Relaxed surfaces of GaFe2Be2Ni (P4/mmm)

Miller indices refer to the conventional cell with roughly a = 2.6 Å, c = 9.4 Å. A slab's termination, or an adsorbate's site, needn't be the most stable one. Unless it was free, the lattice is the bulk crystal's, which may come from another functional.

A (001) slab (8 Be, 8 Fe, 4 Ga and 4 Ni atoms), relaxed in r2SCAN:
24
Lattice="2.5867 0 0 0 5.1734 0 0 0 32.811" pbc="T T F"
Ga 1.293 3.88 7.153
Fe 0 2.588 8.947
Fe 0 5.172 8.947
Be 1.293 1.293 10.441
Be 1.293 3.88 10.47
Ni 0 0.004 11.733
Ni 0 2.583 11.733
Be 1.293 1.293 12.991
Be 1.293 3.88 12.982
Fe 0 2.592 14.51
Fe 0 5.168 14.51
Ga 1.293 1.293 16.397
Ga 1.293 3.88 16.414
Fe 0 0.005 18.301
Fe 0 2.582 18.301
Be 1.293 1.293 19.829
Be 1.293 3.88 19.82
Ni 0 2.59 21.078
Ni 0 5.17 21.078
Be 1.293 1.293 22.341
Be 1.293 3.88 22.37
Fe 0 0.002 23.865
Fe 0 2.585 23.865
Ga 1.293 1.293 25.659

A (001) slab (4 Be, 4 Fe, 2 Ga and 2 Ni atoms, net moment 0.3 μB), relaxed in r2SCAN with the first 5 atoms held:
12
Lattice="2.5867 0 0 0 2.5867 0 0 0 30.9162" pbc="T T F"
Ni 0 0 11.738
Be 1.293 1.293 12.99
Fe 0 0 14.511
Ga 1.293 1.293 16.406
Fe 0 0 18.3
Ga 1.293 1.293 6.999
Fe 0 0 8.97
Be 1.293 1.293 10.482
Be 1.293 1.293 19.824
Ni 0 0 21.081
Be 1.293 1.293 22.391
Fe 0 0 23.887

A (103) slab (24 Be, 24 Fe, 12 Ga and 12 Ni atoms), relaxed in r2SCAN:
72
Lattice="2.5867 0 0 0 24.2793 0 0 0 24.5193" pbc="T T F"
Ga 1.293 0.891 7.009
Be 1.293 8.707 7.045
Ga 1.293 13.03 7.009
Be 1.293 20.846 7.045
Fe 0 10.727 7.227
Fe 0 22.867 7.227
Ni 0 6.931 7.332
Ni 0 19.071 7.332
Be 1.293 5.064 7.39
Be 1.293 17.203 7.39
Fe 0 3.054 7.615
Fe 0 15.194 7.615
Fe 0 9.065 9.038
Fe 0 21.205 9.038
Be 1.293 7.024 9.062
Be 1.293 19.163 9.062
Ni 0 5.2 9.218
Ni 0 17.339 9.218
Ga 1.293 11.404 9.301
Ga 1.293 23.544 9.301
Fe 0 1.458 9.508
Be 1.293 3.432 9.507
Fe 0 13.597 9.508
Be 1.293 15.572 9.507
Be 1.293 5.387 11.004
Fe 0 7.377 11.026
Be 1.293 17.527 11.004
Fe 0 19.516 11.026
Ni 0 3.6 11.279
Ga 1.293 9.661 11.261
Ni 0 15.74 11.279
Ga 1.293 21.801 11.261
Be 1.293 1.805 11.449
Be 1.293 13.945 11.449
Fe 0 11.937 11.539
Fe 0 24.076 11.539
Fe 0 5.728 12.98
Fe 0 17.868 12.98
Be 1.293 3.72 13.071
Be 1.293 15.86 13.071
Ni 0 1.926 13.241
Ni 0 14.065 13.241
Ga 1.293 8.004 13.259
Ga 1.293 20.144 13.259
Be 1.293 0.138 13.516
Fe 0 10.289 13.494
Be 1.293 12.278 13.516
Fe 0 22.428 13.494
Be 1.293 2.094 15.012
Fe 0 4.068 15.011
Be 1.293 14.233 15.012
Fe 0 16.208 15.011
Ga 1.293 6.261 15.218
Ga 1.293 18.401 15.218
Ni 0 0.326 15.302
Ni 0 12.466 15.302
Fe 0 8.6 15.481
Be 1.293 10.642 15.458
Fe 0 20.74 15.481
Be 1.293 22.781 15.458
Fe 0 2.472 16.905
Fe 0 14.611 16.905
Be 1.293 0.462 17.129
Be 1.293 12.602 17.129
Ni 0 10.734 17.187
Ni 0 22.874 17.187
Fe 0 6.938 17.293
Fe 0 19.078 17.293
Ga 1.293 4.635 17.51
Be 1.293 8.959 17.475
Ga 1.293 16.775 17.51
Be 1.293 21.098 17.475

A (101) slab (20 Be, 20 Fe, 10 Ga and 10 Ni atoms), relaxed in r2SCAN:
60
Lattice="2.5867 0 0 0 19.3745 0 0 0 25.935" pbc="T T F"
Be 1.293 5.944 7.265
Be 1.293 15.631 7.265
Fe 0 1.816 7.455
Fe 0 11.503 7.455
Ga 1.293 9.253 7.705
Ga 1.293 18.94 7.705
Ni 0 4.359 7.936
Ni 0 14.047 7.936
Fe 0 7.171 8.673
Fe 0 16.859 8.673
Be 1.293 2.939 9.017
Be 1.293 12.626 9.017
Be 1.293 5.323 9.471
Be 1.293 15.01 9.471
Fe 0 1.103 9.789
Fe 0 10.79 9.789
Ga 1.293 8.644 10.391
Ga 1.293 18.331 10.391
Ni 0 3.824 10.529
Ni 0 13.511 10.529
Fe 0 6.475 11.171
Fe 0 16.163 11.171
Be 1.293 2.243 11.399
Be 1.293 11.93 11.399
Be 1.293 4.686 12.081
Be 1.293 14.373 12.081
Fe 0 0.414 12.25
Fe 0 10.101 12.25
Ni 0 3.117 12.968
Ga 1.293 7.961 12.968
Ni 0 12.804 12.968
Ga 1.293 17.648 12.968
Fe 0 5.82 13.685
Fe 0 15.507 13.685
Be 1.293 1.548 13.854
Be 1.293 11.235 13.854
Be 1.293 3.991 14.536
Be 1.293 13.678 14.536
Fe 0 9.446 14.764
Fe 0 19.133 14.764
Ni 0 2.41 15.406
Ni 0 12.097 15.406
Ga 1.293 7.277 15.544
Ga 1.293 16.964 15.544
Fe 0 5.131 16.146
Fe 0 14.818 16.146
Be 1.293 0.911 16.464
Be 1.293 10.598 16.464
Be 1.293 3.295 16.918
Be 1.293 12.982 16.918
Fe 0 8.75 17.262
Fe 0 18.437 17.262
Ni 0 1.874 17.999
Ni 0 11.562 17.999
Ga 1.293 6.668 18.23
Ga 1.293 16.355 18.23
Fe 0 4.418 18.48
Fe 0 14.105 18.48
Be 1.293 0.29 18.67
Be 1.293 9.977 18.67

A (102) slab (20 Be, 20 Fe, 10 Ga and 10 Ni atoms), relaxed in r2SCAN:
60
Lattice="2.5867 0 0 0 21.3463 0 0 0 25.4526" pbc="T T F"
Ni 0 17.318 7.26
Be 1.293 15.511 7.636
Be 1.293 4.598 7.677
Ga 1.293 0.571 7.887
Ga 1.293 11.338 7.934
Fe 0 2.783 8.094
Fe 0 13.569 8.168
Fe 0 19.595 8.392
Fe 0 9.12 8.541
Be 1.293 7.085 8.658
Be 1.293 17.658 8.928
Ni 0 5.358 9.223
Ni 0 15.935 9.398
Be 1.293 3.61 9.835
Be 1.293 14.246 9.975
Fe 0 1.627 10.237
Fe 0 12.314 10.314
Ga 1.293 20.728 10.369
Ga 1.293 10.116 10.484
Fe 0 7.773 10.594
Fe 0 18.439 10.709
Be 1.293 5.805 10.981
Be 1.293 16.478 11.114
Ni 0 4.097 11.549
Ni 0 14.759 11.677
Be 1.293 2.36 12.056
Be 1.293 13.022 12.165
Fe 0 0.393 12.471
Fe 0 11.068 12.6
Ga 1.293 8.793 12.727
Ga 1.293 19.466 12.727
Fe 0 6.518 12.855
Fe 0 17.193 12.984
Be 1.293 4.564 13.29
Be 1.293 15.226 13.399
Ni 0 2.827 13.778
Ni 0 13.49 13.905
Be 1.293 1.108 14.341
Be 1.293 11.781 14.474
Fe 0 20.494 14.746
Fe 0 9.813 14.86
Ga 1.293 7.47 14.971
Fe 0 5.273 15.14
Ga 1.293 18.205 15.086
Fe 0 15.96 15.217
Be 1.293 3.341 15.48
Be 1.293 13.976 15.62
Ni 0 1.652 16.057
Ni 0 12.228 16.232
Be 1.293 21.274 16.527
Be 1.293 10.502 16.797
Fe 0 8.466 16.914
Fe 0 19.337 17.063
Fe 0 4.018 17.287
Fe 0 14.804 17.361
Ga 1.293 6.249 17.521
Ga 1.293 17.016 17.568
Be 1.293 2.076 17.819
Be 1.293 12.989 17.778
Ni 0 0.268 18.195

A (110) slab (24 Be, 24 Fe, 12 Ga and 12 Ni atoms), relaxed in r2SCAN:
72
Lattice="3.6581 0 0 0 18.671 0 0 0 23.2854" pbc="T T F"
Ga 0 0 6.791
Ga 0 9.336 6.791
Be 0 3.473 7.09
Ni 1.829 4.668 7.135
Be 0 5.862 7.09
Be 0 12.809 7.09
Ni 1.829 14.003 7.135
Be 0 15.198 7.09
Fe 1.829 1.919 7.187
Fe 1.829 7.417 7.187
Fe 1.829 11.254 7.187
Fe 1.829 16.752 7.187
Ga 1.829 0 8.823
Ga 1.829 9.336 8.823
Fe 0 1.902 8.872
Be 1.829 3.431 8.915
Be 1.829 5.904 8.915
Fe 0 7.433 8.872
Fe 0 11.238 8.872
Be 1.829 12.767 8.915
Be 1.829 15.24 8.915
Fe 0 16.769 8.872
Ni 0 4.668 8.955
Ni 0 14.003 8.955
Ga 0 0 10.696
Fe 1.829 1.88 10.73
Be 0 3.394 10.744
Ni 1.829 4.668 10.74
Be 0 5.941 10.744
Fe 1.829 7.455 10.73
Ga 0 9.336 10.696
Fe 1.829 11.216 10.73
Be 0 12.73 10.744
Ni 1.829 14.003 10.74
Be 0 15.277 10.744
Fe 1.829 16.791 10.73
Be 1.829 3.394 12.542
Ni 0 4.668 12.545
Be 1.829 5.941 12.542
Be 1.829 12.73 12.542
Ni 0 14.003 12.545
Be 1.829 15.277 12.542
Ga 1.829 0 12.589
Fe 0 1.88 12.556
Fe 0 7.455 12.556
Ga 1.829 9.336 12.589
Fe 0 11.216 12.556
Fe 0 16.791 12.556
Ni 1.829 4.668 14.331
Ni 1.829 14.003 14.331
Fe 1.829 1.902 14.414
Be 0 3.431 14.37
Be 0 5.904 14.37
Fe 1.829 7.433 14.414
Fe 1.829 11.238 14.414
Be 0 12.767 14.37
Be 0 15.24 14.37
Fe 1.829 16.769 14.414
Ga 0 0 14.463
Ga 0 9.336 14.463
Fe 0 1.919 16.098
Fe 0 7.417 16.098
Fe 0 11.254 16.098
Fe 0 16.752 16.098
Be 1.829 3.473 16.196
Ni 0 4.668 16.151
Be 1.829 5.862 16.196
Be 1.829 12.809 16.196
Ni 0 14.003 16.151
Be 1.829 15.198 16.196
Ga 1.829 0 16.494
Ga 1.829 9.336 16.494
